Relaxed structures: CdPSe2S

Sheets with different numbers of (001) layers were taken from layered CdPSe2S, stacked as in the bulk. Indices refer to the conventional cell of the ordered crystal (C2/m). Each sheet stands free in vacuum, and its atoms and in-plane lattice relaxed.

CdPSe2S (C2/m), relaxed in rVV10 (VASP):
{"group": "C2/m", "cell": {"a": 6.446, "b": 11.474, "c": 6.969, "beta": 105.86}, "sites": [["Cd", "4g", 0, 0.1684, 0], ["P", "4i", 0.0417, 0.5, 0.1713], ["S", "4i", 0.2422, 0.5, 0.7518], ["Se", "8j", 0.2406, 0.34, 0.2751]]}

CdPSe2S (C2/m), relaxed in r2SCAN+D3(BJ) (our DFT code):
{"group": "C2/m", "cell": {"a": 6.346, "b": 11.235, "c": 6.985, "beta": 106.02}, "sites": [["Cd", "4g", 0, 0.1674, 0], ["P", "4i", 0.0429, 0.5, 0.1675], ["S", "4i", 0.2423, 0.5, 0.7563], ["Se", "8j", 0.2399, 0.3399, 0.2672]]}

CdPSe2S (C2/m), relaxed in r2SCAN+D3(BJ)-ATM (our DFT code):
{"group": "C2/m", "cell": {"a": 6.356, "b": 11.25, "c": 7.037, "beta": 105.95}, "sites": [["Cd", "4g", 0, 0.1673, 0], ["P", "4i", 0.0426, 0.5, 0.1663], ["S", "4i", 0.2422, 0.5, 0.758], ["Se", "8j", 0.2393, 0.34, 0.2651]]}

A sheet of CdPSe2S (C2/m), 1 layer, relaxed in HSE06+D3 (VASP):
10
Lattice="6.3688 0 0 -3.1844 5.6301 0 0 0 16.6797" pbc="T T F"
Se 2.174 1.791 6.55
Se -1.01 3.839 6.55
S 5.175 0 6.696
P 3.233 0 7.222
Cd 0 1.881 8.34
Cd 3.184 3.749 8.34
P 3.136 0 9.458
S 1.193 0 9.983
Se 4.194 1.791 10.13
Se 1.01 3.839 10.13

A sheet of CdPSe2S (C2/m), 1 layer, relaxed in rVV10 (VASP):
10
Lattice="6.4517 0 0 -3.2259 5.7185 0 0 0 16.6797" pbc="T T F"
Se 2.185 1.832 6.504
Se -1.041 3.887 6.504
S 5.247 0 6.653
P 3.277 0 7.19
Cd 0 1.912 8.34
Cd 3.226 3.807 8.34
P 3.175 0 9.49
S 1.205 0 10.027
Se 4.267 1.832 10.175
Se 1.041 3.887 10.175

A sheet of CdPSe2S (C2/m), 1 layer, relaxed in r2SCAN+D3(BJ) (our DFT code):
10
Lattice="6.3598 0 0 -3.1799 5.6131 0 0 0 16.6797" pbc="T T F"
Se 2.168 1.798 6.546
Se -1.012 3.816 6.546
S 5.186 0 6.696
P 3.23 0 7.214
Cd 0 1.874 8.34
Cd 3.18 3.739 8.34
P 3.13 0 9.466
S 1.174 0 9.984
Se 4.192 1.798 10.134
Se 1.012 3.816 10.134

A sheet of CdPSe2S (C2/m), 1 layer, relaxed in r2SCAN+D3(BJ)-ATM (our DFT code):
10
Lattice="6.3631 0 0 -3.1815 5.6167 0 0 0 16.6797" pbc="T T F"
Se 2.169 1.798 6.547
Se -1.012 3.819 6.547
S 5.188 0 6.697
P 3.232 0 7.214
Cd 0 1.875 8.34
Cd 3.182 3.742 8.34
P 3.131 0 9.465
S 1.175 0 9.983
Se 4.194 1.798 10.132
Se 1.012 3.819 10.132

A sheet of CdPSe2S (C2/m), 2 layers, relaxed in HSE06+D3 (VASP):
20
Lattice="6.3643 0 0 -3.1822 5.6298 0 0 0 23.3907" pbc="T T F"
Se 2.176 1.791 6.464
Se -1.006 3.839 6.464
S 5.177 0 6.614
P 3.234 0 7.135
Cd 0.001 1.884 8.258
Cd 3.183 3.746 8.258
P 3.135 0 9.37
S 1.191 0 9.89
Se 4.19 1.791 10.045
Se 1.008 3.839 10.045
Se 0.276 1.791 13.346
Se 3.458 3.839 13.346
S 3.275 0 13.501
P 1.331 0 14.021
Cd 4.465 1.884 15.133
Cd 1.283 3.746 15.133
P 1.232 0 16.256
S 5.653 0 16.776
Se 2.29 1.791 16.926
Se -0.892 3.839 16.926

A sheet of CdPSe2S (C2/m), 2 layers, relaxed in rVV10 (VASP):
20
Lattice="6.4487 0 0 -3.2243 5.7257 0 0 0 23.3907" pbc="T T F"
Se 2.184 1.833 6.491
Se -1.04 3.893 6.491
S 5.248 0 6.648
P 3.275 0 7.175
Cd -0.005 1.921 8.332
Cd 3.219 3.805 8.332
P 3.167 0 9.475
S 1.194 0 10.003
Se 4.253 1.834 10.171
Se 1.029 3.891 10.171
Se 0.272 1.834 13.219
Se 3.496 3.891 13.219
S 3.331 0 13.388
P 1.358 0 13.916
Cd 4.53 1.921 15.059
Cd 1.306 3.805 15.059
P 1.251 0 16.215
S 5.726 0 16.742
Se 2.341 1.833 16.9
Se -0.883 3.893 16.9

A sheet of CdPSe2S (C2/m), 2 layers, relaxed in r2SCAN+D3(BJ) (our DFT code):
20
Lattice="6.3528 0 0 -3.1764 5.6155 0 0 0 23.3907" pbc="T T F"
Se 2.17 1.798 6.536
Se -1.006 3.818 6.536
S 5.189 0 6.689
P 3.232 0 7.203
Cd 0.004 1.877 8.333
Cd 3.18 3.738 8.333
P 3.131 0 9.454
S 1.176 0 9.97
Se 4.19 1.798 10.125
Se 1.014 3.817 10.125
Se 0.268 1.798 13.266
Se 3.444 3.817 13.266
S 3.282 0 13.421
P 1.326 0 13.937
Cd 4.454 1.877 15.058
Cd 1.277 3.738 15.058
P 1.226 0 16.188
S 5.622 0 16.702
Se 2.287 1.798 16.855
Se -0.889 3.818 16.855

A sheet of CdPSe2S (C2/m), 2 layers, relaxed in r2SCAN+D3(BJ)-ATM (our DFT code):
20
Lattice="6.3593 0 0 -3.1796 5.6208 0 0 0 23.3907" pbc="T T F"
Se 2.175 1.798 6.514
Se -1.005 3.822 6.514
S 5.194 0 6.666
P 3.237 0 7.181
Cd 0.006 1.879 8.309
Cd 3.186 3.742 8.309
P 3.137 0 9.432
S 1.181 0 9.948
Se 4.197 1.799 10.101
Se 1.017 3.822 10.101
Se 0.266 1.799 13.29
Se 3.445 3.822 13.29
S 3.281 0 13.443
P 1.325 0 13.959
Cd 4.456 1.879 15.082
Cd 1.276 3.742 15.082
P 1.225 0 16.21
S 5.627 0 16.725
Se 2.287 1.798 16.876
Se -0.892 3.822 16.876
